Relaxed structures: Im-3m Li(111) on Pm-3m ZrRh3(111)

4 cells of Li(111) on 3 of ZrRh3(111), with [1-10] along [1-21]; the film is strained by −2.2% and −2.2% in the plane and +1.3% along its normal. The learned potential PET-MAD placed the film on the substrate, for up to three pairs of terminations. DFT then relaxed up to 6 Å on each side of the interface, with the rest of the substrate held and the rest of the film rigid, and the same atoms of each slab alone.

The interface (Li48Rh54Zr18), relaxed in r2SCAN+rVV10:
120
Lattice="0 9.6067 0 -8.3197 -4.8034 0 0 0 38.4" pbc="T T F"
Rh -8.317 -3.19 7.435
Rh -6.941 -0.802 7.432
Rh -4.149 -0.804 7.432
Rh -1.394 -0.802 7.432
Rh -5.544 1.613 7.435
Rh -6.923 3.999 7.432
Rh -4.167 4.001 7.432
Rh -1.376 3.999 7.432
Rh -2.771 6.417 7.435
Zr -5.544 -3.201 7.457
Zr -8.317 1.602 7.457
Zr -2.771 1.602 7.457
Rh -6.929 -3.998 9.633
Rh -5.547 -1.606 9.634
Zr -2.777 -1.598 9.637
Rh -6.938 0.804 9.635
Rh -4.156 0.806 9.633
Rh -1.392 0.804 9.635
Zr -5.55 3.205 9.637
Rh -2.774 3.197 9.634
Zr -0.004 3.205 9.637
Rh -4.165 5.608 9.635
Rh -1.383 5.609 9.633
Rh 0 8 9.634
Rh -6.933 -2.402 11.895
Rh -4.16 -2.402 11.895
Zr -5.546 0 11.895
Rh -2.773 0 11.895
Zr 0 0 11.895
Rh -6.933 2.402 11.895
Rh -4.16 2.402 11.895
Rh -1.387 2.402 11.895
Rh -5.546 4.803 11.895
Zr -2.773 4.803 11.895
Rh 0 4.803 11.895
Rh -1.387 7.205 11.895
Zr -5.551 -3.202 14.115
Zr -2.777 1.604 14.118
Zr -0.004 6.407 14.122
Rh -6.946 -0.806 14.156
Rh -4.152 -0.804 14.155
Rh -1.399 -0.804 14.159
Rh -5.547 1.611 14.158
Rh -0.005 1.615 14.157
Rh -6.925 3.995 14.157
Rh -4.172 3.997 14.157
Rh -1.381 3.999 14.158
Rh -2.776 6.419 14.157
Rh -5.551 -1.608 16.372
Rh -6.943 0.801 16.387
Rh -4.147 0.808 16.391
Rh -1.401 0.808 16.393
Rh -2.773 3.186 16.393
Rh -6.926 5.601 16.374
Rh -4.163 5.611 16.377
Rh -1.384 5.61 16.384
Rh 0.001 7.998 16.384
Zr -2.772 -1.598 16.476
Zr -5.549 3.199 16.47
Zr -0.006 3.206 16.471
Zr -5.52 -0.002 18.486
Zr -0.017 0.024 18.486
Zr -2.787 4.781 18.487
Rh -6.937 -2.416 18.654
Rh -4.187 -2.397 18.668
Rh -2.78 -0.019 18.718
Rh -6.963 2.38 18.696
Rh -4.188 2.42 18.706
Rh -1.368 2.409 18.717
Rh -5.535 4.822 18.663
Rh -0.009 4.838 18.701
Rh -1.367 7.199 18.701
Li -2.786 1.608 20.546
Li -5.567 -3.2 20.623
Li -7.137 -0.978 20.716
Li -6.662 3.904 20.697
Li -2.869 6.661 20.724
Li -0.001 6.406 20.833
Li -1.432 -0.821 20.985
Li -5.53 1.639 20.995
Li -1.343 3.947 20.982
Li -8.293 -3.273 21.386
Li -4.165 -0.768 21.354
Li -4.093 4.027 21.395
Li -2.619 1.559 23.166
Li -2.347 6.246 23.236
Li -6.735 -0.612 23.255
Li -6.941 3.945 23.267
Li -5.314 6.412 23.512
Li -5.274 1.694 23.941
Li -1.327 8.821 23.942
Li -1.163 3.819 23.96
Li -8.016 -3.237 24.832
Li -4.024 -0.881 24.817
Li -3.995 4.093 24.816
Li -8.107 1.59 24.905
Li -6.72 -0.804 26.091
Li -2.561 1.597 26.091
Li -6.72 3.999 26.091
Li -2.561 6.401 26.091
Li -5.331 1.597 26.981
Li -1.171 3.998 26.981
Li -5.331 6.4 26.981
Li -1.171 8.802 26.981
Li -8.103 -3.206 28.108
Li -3.943 -0.804 28.108
Li -8.103 1.597 28.108
Li -3.943 3.999 28.108
Li -6.716 -0.805 29.139
Li -2.557 1.596 29.139
Li -6.716 3.998 29.139
Li -2.557 6.4 29.139
Li -5.329 1.598 29.838
Li -1.169 4 29.838
Li -5.329 6.401 29.838
Li -1.169 8.803 29.838
Li -8.101 -3.206 31.191
Li -3.941 -0.804 31.191
Li -8.101 1.597 31.191
Li -3.941 3.999 31.191

The strained slab of Im-3m Li(111) alone (Li48), relaxed in r2SCAN+rVV10:
48
Lattice="0 9.6067 0 -8.3197 -4.8034 0 0 0 25.6" pbc="T T F"
Li -6.727 -0.804 7.044
Li -2.567 1.597 7.044
Li -6.727 3.999 7.044
Li -2.567 6.401 7.044
Li -5.338 1.601 8.326
Li -1.178 4.003 8.326
Li -5.338 6.405 8.326
Li -1.178 8.806 8.326
Li -8.114 -3.208 9.058
Li -3.954 -0.806 9.058
Li -8.114 1.595 9.058
Li -3.954 3.997 9.058
Li -6.729 -0.812 10.172
Li -2.57 1.59 10.172
Li -6.729 3.991 10.172
Li -2.57 6.393 10.172
Li -5.34 1.591 11.266
Li -1.18 3.993 11.266
Li -5.34 6.395 11.266
Li -1.18 8.796 11.266
Li -8.112 -3.212 12.206
Li -3.952 -0.81 12.206
Li -8.112 1.591 12.206
Li -3.952 3.993 12.206
Li -6.726 -0.814 13.327
Li -2.566 1.588 13.327
Li -6.726 3.99 13.327
Li -2.566 6.391 13.327
Li -5.336 1.587 14.217
Li -1.177 3.989 14.217
Li -5.336 6.391 14.217
Li -1.177 8.793 14.217
Li -8.108 -3.215 15.344
Li -3.948 -0.814 15.344
Li -8.108 1.588 15.344
Li -3.948 3.99 15.344
Li -6.722 -0.815 16.375
Li -2.562 1.587 16.375
Li -6.722 3.989 16.375
Li -2.562 6.391 16.375
Li -5.334 1.589 17.075
Li -1.174 3.991 17.075
Li -5.334 6.392 17.075
Li -1.174 8.794 17.075
Li -8.106 -3.215 18.427
Li -3.946 -0.813 18.427
Li -8.106 1.588 18.427
Li -3.946 3.99 18.427
